Relaxed structures: P-3m1 Co2AlSi2(01-11) on P4/mmm MnPt(001)

3 cells of Co2AlSi2(01-11) on 4 of MnPt(001), with [1-101] along [110]; the film is strained by −0.6% and −3.0% in the plane and +1.2% along its normal. The learned potential PET-MAD placed the film on the substrate, for up to three pairs of terminations. DFT then relaxed up to 6 Å on each side of the interface, with the rest of the substrate held and the rest of the film rigid, and the same atoms of each slab alone.

The interface (15 Al, 30 Co, 32 Mn, 32 Pt and 30 Si atoms), relaxed in r2SCAN+rVV10:
139
Lattice="7.9918 0 0 0 7.9918 0 0 0 40.32" pbc="T T F"
Pt 1.998 0 6.741
Pt 5.994 0 6.741
Pt 0 1.998 6.741
Pt 3.996 1.998 6.741
Pt 1.998 3.996 6.741
Pt 5.994 3.996 6.741
Pt 0 5.994 6.741
Pt 3.996 5.994 6.741
Mn 0 0 8.566
Mn 3.996 0 8.566
Mn 1.998 1.998 8.566
Mn 5.994 1.998 8.566
Mn 0 3.996 8.566
Mn 3.996 3.996 8.566
Mn 1.998 5.994 8.566
Mn 5.994 5.994 8.566
Pt 1.998 0 10.39
Pt 5.994 0 10.39
Pt 0 1.998 10.39
Pt 3.996 1.998 10.39
Pt 1.998 3.996 10.39
Pt 5.994 3.996 10.39
Pt 0 5.994 10.39
Pt 3.996 5.994 10.39
Mn 0 0 12.215
Mn 3.996 0 12.215
Mn 1.998 1.998 12.215
Mn 5.994 1.998 12.215
Mn 0 3.996 12.215
Mn 3.996 3.996 12.215
Mn 1.998 5.994 12.215
Mn 5.994 5.994 12.215
Pt 1.998 0 14.039
Pt 5.994 0 14.039
Pt 0 1.998 14.039
Pt 3.996 1.998 14.039
Pt 1.998 3.996 14.039
Pt 5.994 3.996 14.039
Pt 0 5.994 14.039
Pt 3.996 5.994 14.039
Mn 2.003 2.012 15.836
Mn 4.004 3.991 15.847
Mn 5.998 5.985 15.848
Mn 7.979 7.987 15.834
Mn 4.01 0.001 15.879
Mn 5.986 2.006 15.881
Mn 7.984 4.003 15.883
Mn 1.999 5.98 15.877
Pt 1.969 0.029 17.634
Pt 0.009 1.986 17.701
Pt 3.983 2.03 17.729
Pt 2.016 3.974 17.718
Pt 4.035 5.953 17.7
Pt 7.962 6.01 17.721
Pt 6.018 7.978 17.716
Pt 5.977 4.009 17.757
Mn 0.045 3.958 19.446
Mn 2.016 6.051 19.382
Mn 3.95 7.964 19.374
Mn 6.031 1.949 19.464
Mn 0.087 0.016 19.617
Mn 1.98 1.91 19.613
Mn 3.886 4.025 19.695
Mn 5.989 6.093 19.677
Si 2.283 7.764 21.338
Si 4.889 2.463 21.505
Si 7.61 5.171 21.483
Co 7.109 2.947 21.596
Co 4.486 0.272 21.692
Co 1.808 5.569 21.722
Al 4.103 5.96 21.7
Al 6.723 0.676 21.936
Al 1.397 3.328 21.911
Co 0.937 1.13 22.442
Co 3.573 3.851 22.534
Co 6.215 6.481 22.526
Si 3.193 1.513 23.007
Si 5.876 4.189 23.013
Si 0.552 6.864 23.01
Si 7.584 2.477 23.88
Si 4.917 7.8 23.932
Si 2.26 5.139 23.95
Co 7.204 0.207 24.293
Co 1.859 2.855 24.292
Co 4.521 5.54 24.298
Al 1.41 0.658 24.804
Al 4.078 3.319 24.811
Al 6.738 5.983 24.811
Co 3.652 1.077 25.288
Co 6.326 3.735 25.286
Co 0.988 6.409 25.291
Si 5.945 1.453 25.681
Si 0.615 4.114 25.683
Si 3.28 6.782 25.695
Si 2.313 2.415 26.658
Si 4.976 5.079 26.658
Si 7.64 7.743 26.658
Co 1.93 0.139 27.069
Co 4.594 2.803 27.069
Co 7.258 5.467 27.069
Al 4.157 0.576 27.546
Al 6.821 3.24 27.546
Al 1.493 5.904 27.546
Co 6.386 1.013 28.023
Co 1.059 3.677 28.023
Co 3.723 6.341 28.023
Si 0.676 1.399 28.433
Si 3.34 4.063 28.433
Si 6.004 6.727 28.433
Si 5.048 2.353 29.407
Si 7.712 5.016 29.407
Si 2.384 7.681 29.407
Co 4.664 0.071 29.787
Co 7.328 2.735 29.787
Co 2 5.399 29.787
Al 6.905 0.494 30.268
Al 1.577 3.158 30.268
Al 4.241 5.822 30.268
Co 1.133 0.94 30.756
Co 3.796 3.604 30.756
Co 6.46 6.268 30.756
Si 3.406 1.332 31.178
Si 6.07 3.996 31.178
Si 0.742 6.66 31.178
Si 7.784 2.282 32.091
Si 2.456 4.946 32.091
Si 5.12 7.61 32.091
Co 7.391 0.01 32.523
Co 2.063 2.674 32.523
Co 4.727 5.338 32.523
Al 1.521 0.551 33.304
Al 4.185 3.216 33.304
Al 6.849 5.879 33.304
Co 3.851 0.888 33.385
Co 6.515 3.552 33.385
Co 1.187 6.216 33.385
Si 6.041 1.364 33.668
Si 0.713 4.027 33.668
Si 3.377 6.691 33.668

The strained slab of P-3m1 Co2AlSi2(01-11) alone (15 Al, 30 Co and 30 Si atoms), relaxed in r2SCAN+rVV10:
75
Lattice="7.9918 0 0 0 7.9918 0 0 0 25.6" pbc="T T F"
Si 4.753 2.602 6.728
Si 7.417 5.266 6.728
Si 2.089 7.93 6.728
Co 4.284 0.408 6.975
Al 6.631 0.724 6.962
Co 6.948 3.072 6.975
Al 1.304 3.388 6.962
Co 1.62 5.736 6.975
Al 3.968 6.052 6.962
Co 0.716 1.312 7.809
Co 3.38 3.976 7.809
Co 6.043 6.64 7.809
Si 2.994 1.697 8.253
Si 5.658 4.361 8.253
Si 0.33 7.025 8.253
Si 7.37 2.65 9.185
Si 2.042 5.314 9.185
Si 4.705 7.978 9.185
Co 6.971 0.384 9.562
Co 1.643 3.048 9.562
Co 4.308 5.712 9.562
Al 1.202 0.826 10.067
Al 3.866 3.49 10.067
Al 6.53 6.154 10.067
Co 3.44 1.252 10.554
Co 6.104 3.916 10.554
Co 0.776 6.58 10.554
Si 5.725 1.631 10.94
Si 0.397 4.295 10.94
Si 3.061 6.959 10.94
Si 2.094 2.594 11.915
Si 4.757 5.258 11.915
Si 7.421 7.922 11.915
Co 1.711 0.318 12.325
Co 4.375 2.982 12.325
Co 7.039 5.646 12.325
Al 3.938 0.755 12.802
Al 6.602 3.419 12.802
Al 1.274 6.083 12.802
Co 6.167 1.192 13.28
Co 0.84 3.856 13.28
Co 3.503 6.52 13.28
Si 0.457 1.577 13.689
Si 3.121 4.241 13.689
Si 5.785 6.905 13.689
Si 4.829 2.531 14.663
Si 7.492 5.195 14.663
Si 2.165 7.859 14.663
Co 4.445 0.25 15.043
Co 7.109 2.914 15.043
Co 1.781 5.578 15.043
Al 6.686 0.673 15.525
Al 1.358 3.337 15.525
Al 4.022 6.001 15.525
Co 0.913 1.119 16.012
Co 3.577 3.783 16.012
Co 6.241 6.447 16.012
Si 3.187 1.51 16.434
Si 5.851 4.174 16.434
Si 0.523 6.838 16.434
Si 7.565 2.461 17.347
Si 2.237 5.124 17.347
Si 4.901 7.788 17.347
Co 7.172 0.189 17.78
Co 1.844 2.853 17.78
Co 4.508 5.517 17.78
Al 1.302 0.73 18.561
Co 3.632 1.067 18.641
Al 3.966 3.394 18.561
Co 6.296 3.731 18.641
Al 6.63 6.058 18.561
Co 0.968 6.394 18.641
Si 5.822 1.542 18.924
Si 0.494 4.206 18.924
Si 3.158 6.87 18.924

The interface (15 Al, 30 Co, 32 Mn, 32 Pt and 30 Si atoms), relaxed in r2SCAN+rVV10:
139
Lattice="7.9918 0 0 0 7.9918 0 0 0 40.32" pbc="T T F"
Mn 0 0 6.681
Mn 3.996 0 6.681
Mn 1.998 1.998 6.681
Mn 5.994 1.998 6.681
Mn 0 3.996 6.681
Mn 3.996 3.996 6.681
Mn 1.998 5.994 6.681
Mn 5.994 5.994 6.681
Pt 1.998 0 8.505
Pt 5.994 0 8.505
Pt 0 1.998 8.505
Pt 3.996 1.998 8.505
Pt 1.998 3.996 8.505
Pt 5.994 3.996 8.505
Pt 0 5.994 8.505
Pt 3.996 5.994 8.505
Mn 0 0 10.329
Mn 3.996 0 10.329
Mn 1.998 1.998 10.329
Mn 5.994 1.998 10.329
Mn 0 3.996 10.329
Mn 3.996 3.996 10.329
Mn 1.998 5.994 10.329
Mn 5.994 5.994 10.329
Pt 1.998 0 12.154
Pt 5.994 0 12.154
Pt 0 1.998 12.154
Pt 3.996 1.998 12.154
Pt 1.998 3.996 12.154
Pt 5.994 3.996 12.154
Pt 0 5.994 12.154
Pt 3.996 5.994 12.154
Mn 0 0 13.978
Mn 3.996 0 13.978
Mn 1.998 1.998 13.978
Mn 5.994 1.998 13.978
Mn 0 3.996 13.978
Mn 3.996 3.996 13.978
Mn 1.998 5.994 13.978
Mn 5.994 5.994 13.978
Pt 4.002 1.998 15.805
Pt 7.989 1.999 15.781
Pt 1.998 3.999 15.782
Pt 5.989 4.004 15.814
Pt 3.999 5.996 15.791
Pt 7.984 5.998 15.814
Pt 1.999 7.986 15.803
Pt 5.992 7.989 15.791
Mn 7.964 0.028 17.642
Mn 1.994 2.002 17.585
Mn 6.017 1.98 17.638
Mn 0.009 3.986 17.639
Mn 3.968 4.027 17.648
Mn 2.018 5.972 17.637
Mn 5.944 6.042 17.706
Mn 4.033 7.954 17.657
Pt 2.002 0.012 19.337
Pt 3.986 1.993 19.338
Pt 5.984 3.982 19.398
Pt 0.016 6.005 19.39
Pt 0.042 2.021 19.48
Pt 1.973 3.955 19.482
Pt 6.031 0.085 19.61
Pt 3.908 5.965 19.62
Si 2.023 1.997 21.1
Al 4.078 7.934 21.186
Si 4.683 4.495 21.409
Si 7.527 7.338 21.398
Al 6.564 2.597 21.479
Al 1.44 5.459 21.456
Co 6.96 5.059 21.578
Co 4.197 2.292 21.856
Co 1.735 7.822 21.859
Co 0.685 3.348 22.418
Co 6.016 0.595 22.518
Co 3.429 6.005 22.522
Si 0.334 1.073 22.985
Si 2.955 3.693 22.986
Si 5.68 6.34 22.966
Si 7.344 4.677 23.849
Si 4.696 2.006 23.978
Si 2.023 7.326 23.982
Co 6.938 2.425 24.196
Co 1.603 5.083 24.198
Co 4.264 7.757 24.234
Al 6.502 0.192 24.773
Al 1.149 2.88 24.763
Al 3.837 5.518 24.774
Co 0.735 0.642 25.284
Co 3.389 3.295 25.284
Co 6.08 5.942 25.255
Si 5.7 3.668 25.635
Si 0.361 6.323 25.636
Si 3.027 1.004 25.659
Si 7.386 1.967 26.62
Si 2.058 4.631 26.62
Si 4.723 7.295 26.62
Co 1.676 2.355 27.03
Co 4.34 5.019 27.03
Co 7.004 7.683 27.03
Al 1.239 0.128 27.508
Al 3.903 2.792 27.508
Al 6.567 5.456 27.508
Co 3.469 0.565 27.985
Co 6.132 3.229 27.985
Co 0.805 5.893 27.985
Si 5.75 0.951 28.394
Si 0.422 3.615 28.394
Si 3.086 6.279 28.394
Si 2.13 1.905 29.368
Si 4.794 4.569 29.368
Si 7.458 7.232 29.368
Co 4.41 2.287 29.748
Co 7.074 4.951 29.748
Co 1.746 7.615 29.748
Al 3.987 0.046 30.23
Al 6.651 2.711 30.23
Al 1.323 5.374 30.23
Co 6.206 0.492 30.717
Co 0.878 3.156 30.717
Co 3.542 5.82 30.717
Si 0.488 0.884 31.139
Si 3.152 3.548 31.139
Si 5.816 6.212 31.139
Si 4.866 1.834 32.053
Si 7.53 4.498 32.053
Si 2.202 7.162 32.053
Co 7.137 2.226 32.485
Co 1.809 4.89 32.485
Co 4.473 7.554 32.485
Al 6.595 0.104 33.266
Co 0.933 0.44 33.346
Al 1.267 2.767 33.266
Co 3.597 3.104 33.346
Al 3.931 5.431 33.266
Co 6.261 5.768 33.346
Si 3.123 0.916 33.629
Si 5.787 3.58 33.629
Si 0.459 6.244 33.629
